Relaxed point defects in Ga3Mn2Fe3 (Pmmm)

Each is one defect in a periodic cell, named by the atoms that it adds and removes. Nearby atoms may have rearranged, and its site needn't be the most stable one. Unless it was free, the lattice is the bulk crystal's, which may come from another functional.

One Mn vacancy (Fe36Ga36Mn23, net moment 3.9 μB), relaxed in r2SCAN:
95
Lattice="-7.6852 -7.545 0 0 -3.7725 14.4659 -7.6852 7.545 -14.4659" pbc="T T T"
Mn -11.54 1.906 -12.651
Fe -13.454 -0.039 -12.616
Fe -9.606 3.778 -12.597
Mn -7.686 5.647 -12.646
Fe -13.444 -1.87 -10.86
Ga -7.685 3.771 -10.843
Fe -13.445 0.02 -9.121
Mn -11.528 1.878 -9.057
Fe -9.61 3.768 -9.106
Mn -7.685 5.674 -9.062
Ga -13.452 -1.88 -7.245
Ga -11.525 0 -7.235
Ga -9.603 1.878 -7.238
Ga -7.686 3.773 -7.243
Fe -9.605 -3.774 -5.374
Mn -11.526 -1.89 -5.416
Mn -7.683 -1.894 -5.412
Fe -9.604 -0.005 -5.36
Fe -5.765 0 -5.361
Mn -7.685 1.888 -5.414
Mn -3.845 1.89 -5.421
Fe -5.766 3.777 -5.38
Fe -9.605 -5.655 -3.6
Ga -11.528 -3.773 -3.601
Ga -7.685 -3.781 -3.6
Fe -13.452 -1.891 -3.6
Fe -9.608 -1.904 -3.601
Fe -5.763 -1.9 -3.603
Ga -11.533 -0.008 -3.604
Ga -7.684 -0.001 -3.614
Ga -3.837 0.008 -3.605
Fe -9.606 1.9 -3.606
Fe -5.762 1.904 -3.605
Ga -7.686 3.781 -3.604
Fe -9.606 -0.003 -1.866
Fe -5.764 0.003 -1.866
Mn -7.686 -5.659 -1.774
Fe -13.46 -3.758 -1.817
Fe -9.596 -3.788 -1.816
Mn -11.531 -1.898 -1.789
Mn -7.686 -1.89 -1.81
Mn -3.842 -1.885 -1.806
Mn -7.684 1.891 -1.812
Mn -3.84 1.898 -1.79
Ga -11.527 -3.773 0.021
Ga -9.601 -1.875 0.006
Ga -5.769 -1.875 -0.006
Ga -11.526 -0.005 -0.002
Ga -7.685 0.001 -0.003
Ga -3.844 0.005 -0.001
Ga -9.6 1.875 -0.007
Ga -5.769 1.876 0.006
Ga -7.686 -7.509 0.074
Ga -9.557 -5.658 0.113
Ga -5.814 -5.66 0.112
Ga -7.685 -3.809 0.074
Mn -11.515 -5.679 1.816
Fe -5.768 -3.729 1.85
Mn -7.683 -1.874 1.817
Mn -3.842 -1.887 1.803
Fe -1.916 -0.044 1.849
Fe -9.602 -3.732 1.851
Fe -5.764 -0.005 1.869
Fe -9.547 -5.659 3.525
Fe -5.822 -5.659 3.526
Ga -7.686 -7.521 3.567
Ga -11.529 -3.771 3.585
Ga -7.684 -3.796 3.565
Ga -3.847 -3.777 3.607
Fe -9.612 -1.902 3.604
Fe -5.76 -1.903 3.609
Fe -1.925 -1.87 3.611
Ga -3.837 0.003 3.607
Fe -9.61 -3.792 5.34
Fe -5.763 -3.795 5.348
Fe -9.609 -7.522 5.351
Mn -7.685 -5.657 5.383
Mn -11.526 -5.648 5.405
Mn -7.687 -1.903 5.406
Mn -3.845 -1.887 5.412
Fe -5.761 0.002 5.359
Ga -11.528 -7.541 7.224
Ga -7.685 -7.538 7.214
Ga -9.601 -5.655 7.227
Ga -5.768 -5.659 7.229
Ga -7.685 -3.78 7.223
Ga -3.846 -3.777 7.229
Ga -5.769 -1.893 7.222
Ga -1.92 -1.882 7.217
Mn -7.687 -9.427 9.047
Fe -5.765 -7.549 9.094
Mn -3.841 -5.661 9.056
Fe -1.922 -3.766 9.088
Fe -5.772 -7.563 12.644
Fe -1.913 -3.755 12.644

One Fe vacancy (Fe35Ga36Mn24, net moment 3 μB), relaxed in r2SCAN:
95
Lattice="-7.6852 -7.545 0 0 -3.7725 14.4659 -7.6852 7.545 -14.4659" pbc="T T T"
Ga -15.359 0 -14.45
Ga -13.448 1.857 -14.413
Mn -7.7 5.667 -12.652
Fe -9.607 3.772 -12.608
Fe -13.448 -1.825 -10.882
Fe -9.612 1.884 -10.85
Mn -11.557 -1.887 -9.068
Fe -13.449 0.001 -9.09
Mn -11.555 1.887 -9.068
Fe -9.608 3.772 -9.107
Mn -7.658 5.659 -9.067
Ga -13.45 -1.885 -7.235
Ga -11.525 0 -7.246
Ga -9.611 1.886 -7.25
Ga -5.764 1.885 -7.224
Ga -7.689 3.774 -7.241
Fe -9.604 -3.773 -5.376
Mn -11.523 -1.888 -5.42
Mn -7.689 -1.889 -5.413
Fe -9.608 -0.002 -5.378
Fe -5.764 0 -5.376
Mn -7.692 1.889 -5.421
Mn -3.836 1.888 -5.42
Fe -5.765 3.775 -5.377
Fe -9.607 -5.658 -3.602
Ga -11.529 -3.773 -3.609
Fe -13.447 -1.887 -3.613
Fe -9.61 -1.889 -3.607
Ga -11.527 -0.006 -3.612
Ga -7.686 0.005 -3.614
Ga -3.845 0.006 -3.613
Fe -9.603 1.888 -3.608
Fe -5.766 1.889 -3.618
Ga -7.684 3.774 -3.609
Fe -9.601 -3.777 -1.853
Fe -9.606 -0.001 -1.853
Fe -5.764 0 -1.85
Fe -13.449 -3.773 -1.844
Mn -11.54 -1.89 -1.798
Mn -7.676 -1.885 -1.82
Mn -7.672 1.89 -1.8
Mn -3.863 1.891 -1.8
Ga -9.606 -5.659 -0.008
Ga -11.539 -3.773 0.016
Ga -7.681 -3.77 0.004
Ga -3.845 -3.77 0.002
Ga -9.598 -1.887 -0.004
Ga -5.763 -1.886 0.012
Ga -1.929 -1.885 -0.006
Ga -7.681 -0.003 0.001
Ga -3.847 -0.002 0.003
Ga -5.764 1.915 0.052
Mn -11.512 -5.65 1.812
Mn -7.7 -5.668 1.812
Fe -9.626 -3.766 1.848
Mn -11.513 -1.896 1.814
Mn -7.686 -1.888 1.821
Mn -3.84 -1.885 1.82
Fe -1.901 -0.006 1.85
Fe -5.763 -3.784 1.861
Fe -5.764 0.012 1.863
Ga -7.669 -7.544 3.596
Fe -9.607 -5.657 3.608
Fe -5.764 -5.72 3.584
Ga -11.543 -3.773 3.597
Ga -7.686 -3.776 3.604
Ga -3.849 -3.775 3.609
Fe -5.764 -1.886 3.611
Fe -1.916 -1.885 3.615
Ga -7.679 0.003 3.609
Ga -3.842 0.004 3.605
Fe -9.606 -7.54 5.361
Mn -7.657 -5.657 5.395
Fe -9.606 -3.778 5.365
Fe -5.767 -3.757 5.381
Mn -7.677 -1.887 5.409
Mn -3.852 -1.886 5.408
Fe -5.762 -0.018 5.382
Ga -11.525 -7.543 7.226
Ga -7.687 -7.543 7.22
Ga -9.606 -5.66 7.212
Ga -5.764 -5.659 7.235
Ga -7.687 -3.776 7.229
Ga -3.841 -3.775 7.228
Ga -1.918 -1.885 7.213
Mn -7.689 -9.432 9.047
Fe -5.763 -7.547 9.087
Mn -3.838 -5.661 9.053
Fe -1.922 -3.769 9.092
Fe -5.763 -5.661 10.846
Ga -7.683 -7.552 10.854
Fe -5.764 -7.546 12.62
Mn -3.851 -5.659 12.645
Fe -1.927 -3.768 12.611
Mn -7.666 -9.435 12.667

One Ga vacancy (Fe36Ga35Mn24), relaxed in r2SCAN:
95
Lattice="-7.6852 -7.545 0 0 -3.7725 14.4659 -7.6852 7.545 -14.4659" pbc="T T T"
Mn -7.688 5.701 -12.692
Fe -13.449 0 -12.623
Fe -9.611 3.775 -12.616
Fe -13.45 0 -9.101
Mn -11.528 1.885 -9.053
Fe -9.606 3.777 -9.103
Mn -7.686 5.666 -9.056
Ga -13.449 -1.887 -7.233
Ga -9.606 -1.885 -7.226
Ga -11.526 0 -7.232
Ga -7.685 0 -7.233
Ga -9.605 1.885 -7.239
Ga -7.685 3.773 -7.237
Ga -3.843 3.772 -7.233
Fe -9.605 -3.777 -5.363
Mn -11.527 -1.887 -5.41
Mn -7.686 -1.886 -5.41
Fe -9.607 0.006 -5.36
Fe -5.764 0.006 -5.361
Mn -7.685 1.892 -5.41
Mn -3.844 1.885 -5.414
Fe -5.765 3.771 -5.363
Fe -9.597 -5.664 -3.597
Ga -11.527 -3.775 -3.609
Ga -7.684 -3.784 -3.599
Fe -13.456 -1.892 -3.597
Fe -9.601 -1.887 -3.607
Fe -5.77 -1.884 -3.608
Ga -11.528 0.001 -3.611
Ga -7.686 0.013 -3.599
Ga -3.843 0.002 -3.609
Fe -9.6 1.893 -3.597
Fe -5.773 1.891 -3.595
Ga -7.685 3.772 -3.587
Fe -9.611 0.003 -1.851
Fe -5.763 0.004 -1.85
Fe -13.449 -3.773 -1.842
Fe -9.607 -3.777 -1.849
Mn -11.523 -1.885 -1.81
Mn -7.685 -1.885 -1.805
Mn -3.847 -1.886 -1.809
Mn -7.689 1.931 -1.769
Mn -3.843 1.886 -1.807
Ga -9.576 -5.718 -0.001
Ga -11.504 -3.787 -0.001
Ga -7.682 -3.791 -0.001
Ga -3.842 -3.772 0
Ga -13.466 -1.941 -0.001
Ga -9.605 -1.885 0
Ga -5.765 -1.888 0
Ga -1.904 -1.83 0
Ga -7.688 0.018 0
Ga -3.867 0.014 0.001
Ga -5.795 1.946 0
Mn -11.528 -5.658 1.807
Mn -7.682 -5.702 1.77
Fe -9.607 -3.776 1.849
Mn -11.522 -1.886 1.809
Mn -7.685 -1.887 1.805
Mn -3.847 -1.887 1.81
Fe -5.763 0.003 1.849
Fe -1.922 0 1.842
Fe -5.759 -3.775 1.851
Ga -7.685 -7.544 3.586
Fe -9.597 -5.663 3.596
Fe -5.771 -5.665 3.597
Ga -11.527 -3.774 3.609
Ga -7.684 -3.785 3.599
Ga -3.842 -3.773 3.611
Fe -9.601 -1.888 3.608
Fe -5.769 -1.886 3.607
Fe -1.914 -1.88 3.597
Ga -7.686 0.011 3.6
Ga -3.843 0.003 3.609
Fe -5.773 1.892 3.597
Fe -9.605 -7.543 5.363
Mn -11.527 -5.658 5.414
Mn -7.685 -5.665 5.41
Fe -9.606 -3.779 5.362
Fe -5.764 -3.779 5.36
Mn -7.685 -1.887 5.41
Mn -3.843 -1.885 5.41
Fe -5.765 0.005 5.363
Ga -7.685 -7.546 7.237
Ga -5.765 -5.658 7.239
Ga -3.844 -3.772 7.232
Ga -5.765 -1.887 7.226
Ga -1.922 -1.886 7.233
Mn -7.684 -9.438 9.055
Fe -5.765 -7.549 9.103
Mn -3.842 -5.657 9.053
Fe -1.92 -3.772 9.101
Fe -5.759 -7.548 12.615
Fe -1.921 -3.773 12.623
Mn -7.682 -9.474 12.693
